Relaxed surfaces of Ag2CdSnTe4 (I-4)

Miller indices refer to the conventional cell with roughly a = 6.5 Å, c = 12.6 Å. A slab's termination, or an adsorbate's site, needn't be the most stable one. Unless it was free, the lattice is the bulk crystal's, which may come from another functional.

A (101) slab (12 Ag, 6 Cd, 6 Sn and 24 Te atoms), relaxed in r2SCAN+rVV10 with the first 26 atoms held:
48
Lattice="6.4654 0 0 0 14.2989 0 0 0 31.7001" pbc="T T F"
Ag 3.233 4.226 11.525
Ag 0 11.376 11.525
Te 4.826 2.082 12.22
Te 1.594 9.232 12.22
Ag 0 7.07 12.967
Ag 3.233 14.219 12.967
Te 1.644 4.931 13.669
Te 4.876 12.08 13.669
Cd 0 2.764 14.408
Cd 3.233 9.914 14.408
Te 1.639 0.596 15.152
Te 4.872 7.745 15.152
Sn 3.233 5.608 15.85
Sn 0 12.758 15.85
Te 4.822 3.449 16.593
Te 1.589 10.598 16.593
Ag 3.233 1.303 17.292
Ag 0 8.452 17.292
Te 1.594 6.308 17.987
Te 4.826 13.458 17.987
Ag 0 4.147 18.733
Ag 3.233 11.296 18.733
Te 1.644 2.008 19.436
Te 4.876 9.157 19.436
Cd 3.233 6.991 20.175
Cd 0 14.14 20.175
Te 1.947 8.056 7.762
Te 5.178 0.765 7.893
Ag 3.772 2.637 9.191
Te 5.116 10.63 9.183
Te 1.392 3.831 9.267
Cd 0.341 6.538 9.273
Cd 3.846 13.062 9.301
Sn 3.264 8.773 10.051
Sn 0.16 1.504 10.158
Te 4.678 6.504 10.914
Te 1.624 13.518 10.853
Te 1.543 11.894 20.812
Te 4.904 4.823 20.885
Sn 3.289 2.658 21.61
Sn 6.44 9.713 21.715
Te 4.631 0.304 22.303
Te 1.747 7.708 22.432
Ag 0.578 5.24 22.499
Ag 3.548 11.859 22.565
Ag 0.096 1.871 23.19
Te 2.056 3.445 23.939
Te 5.246 10.458 23.997

A (213) slab (10 Ag, 5 Cd, 5 Sn and 20 Te atoms), relaxed in r2SCAN+rVV10 with the first 14 atoms held:
40
Lattice="7.8463 0 0 2.6637 14.2095 0 0 0 26.0246" pbc="T T F"
Te 6.483 9.851 11.094
Ag 6.442 0.263 11.384
Te 2.573 12.029 11.652
Cd 2.519 2.47 11.982
Te 6.48 14.194 12.276
Sn 6.442 4.676 12.579
Te 7.714 2.223 12.905
Ag 2.519 6.882 13.177
Te 3.819 4.467 13.485
Ag 6.442 9.089 13.775
Te 7.755 6.644 14.043
Cd 2.519 11.295 14.372
Te 3.816 8.81 14.667
Sn 6.442 13.501 14.97
Sn 1.315 1.093 7.272
Te 9.133 10.534 7.477
Te 4.981 12.72 7.918
Cd 7.706 12.869 7.94
Te 6.635 0.812 8.657
Ag 5.079 2.934 9.028
Te 2.421 2.958 9.212
Ag 1.235 5.34 9.574
Te 6.378 5.22 9.807
Sn 9.117 10.074 10.125
Cd 5.185 7.67 10.161
Te 2.465 7.566 10.48
Ag 5.171 12.354 10.635
Te 7.717 11.03 15.291
Ag 7.322 1.655 15.566
Te 3.779 13.385 15.829
Ag 3.588 3.446 16.093
Te 4.927 1.087 16.706
Cd 7.558 5.609 16.721
Te 1.07 3.233 17.107
Sn 3.573 7.799 17.291
Ag 4.517 11.407 17.443
Ag 7.004 9.645 17.498
Te 4.858 5.366 17.641
Te 8.805 7.677 18.213
Te 4.852 9.42 19.142

A (110) slab (6 Ag, 3 Cd, 3 Sn and 12 Te atoms), relaxed in r2SCAN+rVV10 with the first 8 atoms held:
24
Lattice="7.8463 0 0 -2.5189 7.431 0 0 0 25.8677" pbc="T T F"
Sn 3.923 0 11.807
Te 6.546 0.929 11.772
Ag -1.259 3.716 11.807
Te 1.367 4.649 11.842
Cd 0 0 14.093
Te 2.651 0.955 14.09
Ag 2.664 3.716 14.093
Te 5.274 4.613 14.096
Te 6.471 0.923 6.851
Te 1.447 4.434 7.137
Ag 1.816 7.029 7.921
Sn -0.78 3.21 8.233
Ag -0.125 0.456 9.28
Te 2.638 1.015 9.551
Cd 2.844 3.867 9.553
Te 5.413 4.991 9.561
Te 6.431 0.924 16.348
Te 1.37 4.751 16.308
Sn -1.209 3.709 16.368
Ag 3.629 0.173 16.628
Ag -1.91 7.331 17.848
Cd 2.975 3.23 18.015
Te 5.368 4.675 18.585
Te 2.785 0.791 19.135
